Relaxed structures: I4/mmm TiH2(101) on P4/mcc NbTe4(110)

15 cells of TiH2(101) on 2 of NbTe4(110), with [11-1] along [1-10]; the film is strained by +4.2% and −2.6% in the plane and −0.8% along its normal. The learned potential PET-MAD placed the film on the substrate, for up to three pairs of terminations. DFT then relaxed up to 6 Å on each side of the interface, with the rest of the substrate held and the rest of the film rigid, and the same atoms of each slab alone.

The interface (120 H, 12 Nb, 48 Te and 60 Ti atoms), relaxed in r2SCAN+rVV10:
240
Lattice="0 9.2626 0 -13.789 0 0 0 0 38.4" pbc="T T F"
Te -10.34 0.589 7.283
Te -3.445 0.589 7.283
Te -6.894 8.68 7.29
Te 0.001 8.68 7.29
Te -13.785 1.968 8.269
Te -6.89 1.968 8.269
Te -10.343 7.304 8.271
Te -3.449 7.304 8.271
Nb -12.062 0.001 9.518
Nb -8.613 0.002 9.517
Nb -5.168 0.001 9.518
Nb -1.718 0.002 9.517
Te -10.341 2.227 10.198
Te -3.446 2.227 10.198
Te -13.788 7.031 10.203
Te -6.893 7.031 10.203
Te -6.896 0.85 11.69
Te -0.001 0.85 11.69
Te -10.341 8.408 11.694
Te -3.446 8.408 11.694
Te -6.896 3.738 11.768
Te -0.001 3.738 11.768
Te -10.344 5.525 11.768
Te -3.45 5.525 11.768
Te -10.342 2.468 13.112
Te -3.447 2.468 13.112
Te -6.895 6.794 13.112
Te 0 6.794 13.112
Nb -12.065 4.631 13.961
Nb -8.618 4.631 13.961
Nb -5.171 4.631 13.961
Nb -1.724 4.631 13.961
Te -6.895 2.468 14.81
Te 0 2.468 14.81
Te -10.342 6.794 14.81
Te -3.447 6.794 14.81
Te -10.324 3.736 16.092
Te -3.454 3.721 16.09
Te -13.785 5.492 16.135
Te -6.885 5.492 16.118
Te -10.105 0.829 16.232
Te -3.558 0.797 16.264
Te -6.835 8.418 16.419
Te -13.754 8.43 16.583
Te -6.855 2.271 17.685
Te -10.195 6.996 17.685
Te -3.536 7.009 17.749
Te -13.755 1.977 17.792
Nb -11.585 0.062 18.436
Nb -2.091 0.021 18.51
Nb -8.464 0.011 18.563
Nb -5.231 0.03 18.595
Te -3.457 2.179 19.465
Te -10.261 2.199 19.618
Te -6.838 7.196 19.874
Te -13.648 8.571 20.099
Te -10.185 8.164 20.545
Te -6.93 1.303 20.571
Te -3.287 8 20.815
Te -0.459 3.63 20.859
H -8.723 4.01 22.075
H -3.333 4.567 22.107
H -11.544 5.229 22.125
H -11.668 2.113 22.198
H -5.981 5.723 22.213
H -0.511 6.465 22.193
H -8.831 0.9 22.339
H -3.278 1.478 22.26
H -5.942 2.867 22.328
H -8.789 6.933 22.297
H -5.962 8.862 22.325
H -0.661 0.313 22.376
H -11.683 8.265 22.445
Ti -7.811 8.624 22.636
Ti -10.644 0.655 22.803
Ti -2.363 3.091 22.846
Ti -10.581 3.708 22.831
Ti -2.385 6.219 22.822
Ti -5.123 1.277 22.902
Ti -13.45 1.894 22.907
Ti -7.817 2.54 22.897
Ti -7.802 5.526 22.911
Ti -10.613 6.78 22.893
Ti -5.086 7.367 22.912
Ti -13.458 8.087 22.901
Ti -5.052 4.335 23.009
Ti -13.363 5.036 22.98
Ti -2.397 0.051 23.086
H -12.471 0.391 23.503
H -6.928 0.956 23.501
H -1.462 1.59 23.546
H -9.658 2.207 23.471
H -4.127 2.809 23.527
H -12.358 3.48 23.496
H -1.465 4.777 23.499
H -9.643 5.265 23.486
H -4.136 5.868 23.522
H -12.424 6.577 23.523
H -6.911 7.138 23.476
H -3.309 7.626 23.472
H -1.408 7.767 23.521
H -9.647 8.394 23.475
H -0.548 3.35 23.624
H -6.868 4.054 23.56
H -4.246 9.05 23.562
H -10.569 0.559 24.721
H -10.56 3.645 24.732
H -7.812 8.585 24.666
H -5.089 1.185 24.787
H -13.336 1.807 24.798
H -7.828 2.399 24.779
H -2.315 3.038 24.772
H -5.046 4.259 24.85
H -13.319 4.891 24.831
H -7.803 5.503 24.782
H -2.316 6.135 24.763
H -10.558 6.742 24.789
H -5.066 7.354 24.796
H -13.318 7.984 24.814
H -2.316 9.188 24.91
Ti -12.38 0.302 25.436
Ti -6.892 0.893 25.41
Ti -9.634 2.137 25.42
Ti -4.106 2.739 25.441
Ti -1.377 4.636 25.444
Ti -9.613 5.223 25.415
Ti -12.371 6.482 25.445
Ti -6.886 7.105 25.42
Ti -9.609 8.33 25.395
Ti -1.366 1.542 25.487
Ti -12.358 3.376 25.453
Ti -6.873 3.988 25.46
Ti -4.113 5.853 25.466
Ti -1.333 7.68 25.467
Ti -4.156 8.96 25.487
H -8.679 0.616 26.03
H -11.421 1.851 26.042
H -8.678 3.696 26.048
H -11.409 4.946 26.049
H -8.673 6.799 26.038
H -3.161 7.426 26.049
H -11.41 8.044 26.045
H -5.945 8.649 26.047
H -0.394 0.007 26.06
H -3.163 1.237 26.069
H -5.921 2.458 26.054
H -0.392 3.114 26.054
H -3.162 4.322 26.051
H -5.924 5.571 26.057
H -0.385 6.168 26.056
H -12.297 0.147 27.338
H -6.781 0.765 27.338
H -1.266 1.382 27.338
H -9.539 2 27.338
H -4.024 2.617 27.338
H -12.297 3.235 27.338
H -6.781 3.852 27.338
H -1.266 4.47 27.338
H -9.539 5.087 27.338
H -4.024 5.705 27.338
H -12.297 6.322 27.338
H -6.781 6.94 27.338
H -1.266 7.557 27.338
H -9.539 8.175 27.338
H -4.024 8.792 27.338
Ti -8.591 0.484 27.941
Ti -3.075 1.102 27.941
Ti -11.349 1.72 27.941
Ti -5.833 2.337 27.941
Ti -0.317 2.954 27.941
Ti -8.591 3.572 27.941
Ti -3.075 4.189 27.941
Ti -11.349 4.807 27.941
Ti -5.833 5.425 27.941
Ti -0.317 6.042 27.941
Ti -8.591 6.66 27.941
Ti -3.075 7.277 27.941
Ti -11.349 7.894 27.941
Ti -5.833 8.512 27.941
Ti -0.317 9.13 27.941
H -10.393 0.202 28.584
H -4.878 0.819 28.584
H -13.151 1.437 28.584
H -7.636 2.054 28.584
H -2.12 2.672 28.584
H -10.393 3.289 28.584
H -4.878 3.907 28.584
H -13.151 4.524 28.584
H -7.636 5.142 28.584
H -2.12 5.759 28.584
H -10.393 6.377 28.584
H -4.878 6.994 28.584
H -13.151 7.612 28.584
H -7.636 8.229 28.584
H -2.12 8.847 28.584
H -8.55 0.428 29.851
H -3.035 1.046 29.851
H -11.308 1.663 29.851
H -5.792 2.281 29.851
H -0.277 2.898 29.851
H -8.55 3.516 29.851
H -3.035 4.133 29.851
H -11.308 4.751 29.851
H -5.792 5.368 29.851
H -0.277 5.986 29.851
H -8.55 6.603 29.851
H -3.035 7.221 29.851
H -11.308 7.838 29.851
H -5.792 8.456 29.851
H -0.277 9.073 29.851
Ti -10.355 0.145 30.423
Ti -4.839 0.763 30.423
Ti -13.112 1.38 30.423
Ti -7.597 1.998 30.423
Ti -2.081 2.615 30.423
Ti -10.355 3.233 30.423
Ti -4.839 3.85 30.423
Ti -13.112 4.468 30.423
Ti -7.597 5.085 30.423
Ti -2.081 5.703 30.423
Ti -10.355 6.32 30.423
Ti -4.839 6.938 30.423
Ti -13.112 7.555 30.423
Ti -7.597 8.173 30.423
Ti -2.081 8.79 30.423
H -6.658 0.529 31.21
H -1.143 1.146 31.21
H -9.416 1.764 31.21
H -3.9 2.381 31.21
H -12.174 2.999 31.21
H -6.658 3.616 31.21
H -1.143 4.234 31.21
H -9.416 4.851 31.21
H -3.9 5.469 31.21
H -12.174 6.086 31.21
H -6.658 6.704 31.21
H -1.143 7.321 31.21
H -9.416 7.939 31.21
H -3.9 8.556 31.21
H -12.174 9.174 31.21

The strained slab of I4/mmm TiH2(101) alone (120 H and 60 Ti atoms), relaxed in r2SCAN+rVV10:
180
Lattice="0 9.2626 0 -13.789 0 0 0 0 22.4" pbc="T T F"
H -0.552 0.354 6.584
H -8.825 0.972 6.585
H -3.31 1.589 6.585
H -11.583 2.207 6.585
H -6.067 2.824 6.585
H -0.552 3.442 6.585
H -8.825 4.059 6.585
H -3.309 4.677 6.585
H -11.583 5.294 6.585
H -6.067 5.912 6.584
H -0.552 6.529 6.585
H -8.825 7.147 6.585
H -3.31 7.764 6.584
H -11.583 8.382 6.585
H -6.067 8.999 6.584
Ti -2.379 0.118 7.426
Ti -10.652 0.735 7.426
Ti -5.137 1.352 7.426
Ti -13.41 1.97 7.426
Ti -7.894 2.587 7.426
Ti -2.379 3.205 7.426
Ti -10.652 3.823 7.426
Ti -5.136 4.44 7.426
Ti -13.41 5.058 7.426
Ti -7.894 5.675 7.426
Ti -2.379 6.293 7.426
Ti -10.652 6.91 7.426
Ti -5.136 7.527 7.425
Ti -13.41 8.146 7.426
Ti -7.894 8.762 7.425
H -12.457 0.448 7.988
H -6.941 1.065 7.988
H -1.425 1.683 7.988
H -9.699 2.3 7.988
H -4.183 2.918 7.988
H -12.457 3.535 7.988
H -6.941 4.153 7.988
H -1.425 4.771 7.988
H -9.699 5.388 7.988
H -4.183 6.005 7.988
H -12.457 6.623 7.988
H -6.941 7.24 7.988
H -1.425 7.858 7.988
H -9.699 8.475 7.988
H -4.183 9.093 7.988
H -2.325 0.012 9.285
H -10.598 0.63 9.285
H -5.083 1.247 9.285
H -13.356 1.865 9.285
H -7.84 2.482 9.285
H -2.325 3.1 9.285
H -10.598 3.717 9.285
H -5.083 4.335 9.285
H -13.356 4.953 9.285
H -7.84 5.57 9.285
H -2.325 6.188 9.285
H -10.598 6.805 9.285
H -5.083 7.423 9.285
H -13.356 8.04 9.285
H -7.84 8.658 9.285
Ti -12.406 0.349 9.94
Ti -6.89 0.967 9.94
Ti -1.374 1.584 9.94
Ti -9.648 2.202 9.94
Ti -4.132 2.819 9.94
Ti -12.406 3.437 9.94
Ti -6.89 4.054 9.94
Ti -1.374 4.672 9.94
Ti -9.648 5.289 9.94
Ti -4.132 5.907 9.94
Ti -12.406 6.524 9.94
Ti -6.89 7.142 9.94
Ti -1.374 7.759 9.94
Ti -9.648 8.377 9.94
Ti -4.132 8.994 9.94
H -0.422 0.065 10.552
H -8.696 0.683 10.552
H -3.18 1.3 10.552
H -11.454 1.918 10.552
H -5.938 2.535 10.552
H -0.422 3.153 10.552
H -8.696 3.77 10.552
H -3.18 4.388 10.552
H -11.454 5.005 10.552
H -5.938 5.623 10.552
H -0.422 6.24 10.552
H -8.696 6.858 10.552
H -3.18 7.475 10.552
H -11.454 8.093 10.552
H -5.938 8.71 10.552
H -12.334 0.212 11.837
H -6.819 0.83 11.837
H -1.303 1.447 11.837
H -9.576 2.064 11.837
H -4.061 2.682 11.837
H -12.334 3.3 11.837
H -6.819 3.917 11.837
H -1.303 4.535 11.837
H -9.576 5.152 11.837
H -4.061 5.769 11.837
H -12.334 6.387 11.837
H -6.819 7.005 11.837
H -1.303 7.622 11.837
H -9.576 8.24 11.837
H -4.061 8.857 11.837
Ti -8.628 0.549 12.44
Ti -3.112 1.167 12.44
Ti -11.386 1.784 12.44
Ti -5.87 2.402 12.44
Ti -0.355 3.019 12.44
Ti -8.628 3.637 12.44
Ti -3.112 4.254 12.44
Ti -11.386 4.872 12.44
Ti -5.87 5.489 12.44
Ti -0.355 6.107 12.44
Ti -8.628 6.724 12.44
Ti -3.112 7.342 12.44
Ti -11.386 7.959 12.44
Ti -5.87 8.577 12.44
Ti -0.355 9.194 12.44
H -10.431 0.267 13.082
H -4.915 0.884 13.082
H -13.188 1.502 13.082
H -7.673 2.119 13.082
H -2.157 2.737 13.082
H -10.431 3.354 13.082
H -4.915 3.972 13.082
H -13.188 4.589 13.082
H -7.673 5.207 13.082
H -2.157 5.824 13.082
H -10.431 6.442 13.082
H -4.915 7.059 13.082
H -13.188 7.677 13.082
H -7.673 8.294 13.082
H -2.157 8.912 13.082
H -8.588 0.493 14.35
H -3.072 1.111 14.35
H -11.345 1.728 14.35
H -5.83 2.346 14.35
H -0.314 2.963 14.35
H -8.588 3.581 14.35
H -3.072 4.198 14.35
H -11.345 4.816 14.35
H -5.83 5.433 14.35
H -0.314 6.051 14.35
H -8.588 6.668 14.35
H -3.072 7.286 14.35
H -11.345 7.903 14.35
H -5.83 8.521 14.35
H -0.314 9.138 14.35
Ti -10.392 0.21 14.922
Ti -4.876 0.828 14.922
Ti -13.15 1.445 14.922
Ti -7.634 2.063 14.922
Ti -2.119 2.68 14.922
Ti -10.392 3.298 14.922
Ti -4.876 3.915 14.922
Ti -13.15 4.533 14.922
Ti -7.634 5.15 14.922
Ti -2.119 5.768 14.922
Ti -10.392 6.385 14.922
Ti -4.876 7.003 14.922
Ti -13.15 7.62 14.922
Ti -7.634 8.238 14.922
Ti -2.119 8.855 14.922
H -6.696 0.594 15.709
H -1.18 1.211 15.709
H -9.453 1.829 15.709
H -3.938 2.446 15.709
H -12.211 3.064 15.709
H -6.696 3.681 15.709
H -1.18 4.299 15.709
H -9.453 4.916 15.709
H -3.938 5.534 15.709
H -12.211 6.151 15.709
H -6.696 6.769 15.709
H -1.18 7.386 15.709
H -9.453 8.004 15.709
H -3.938 8.621 15.709
H -12.211 9.239 15.709
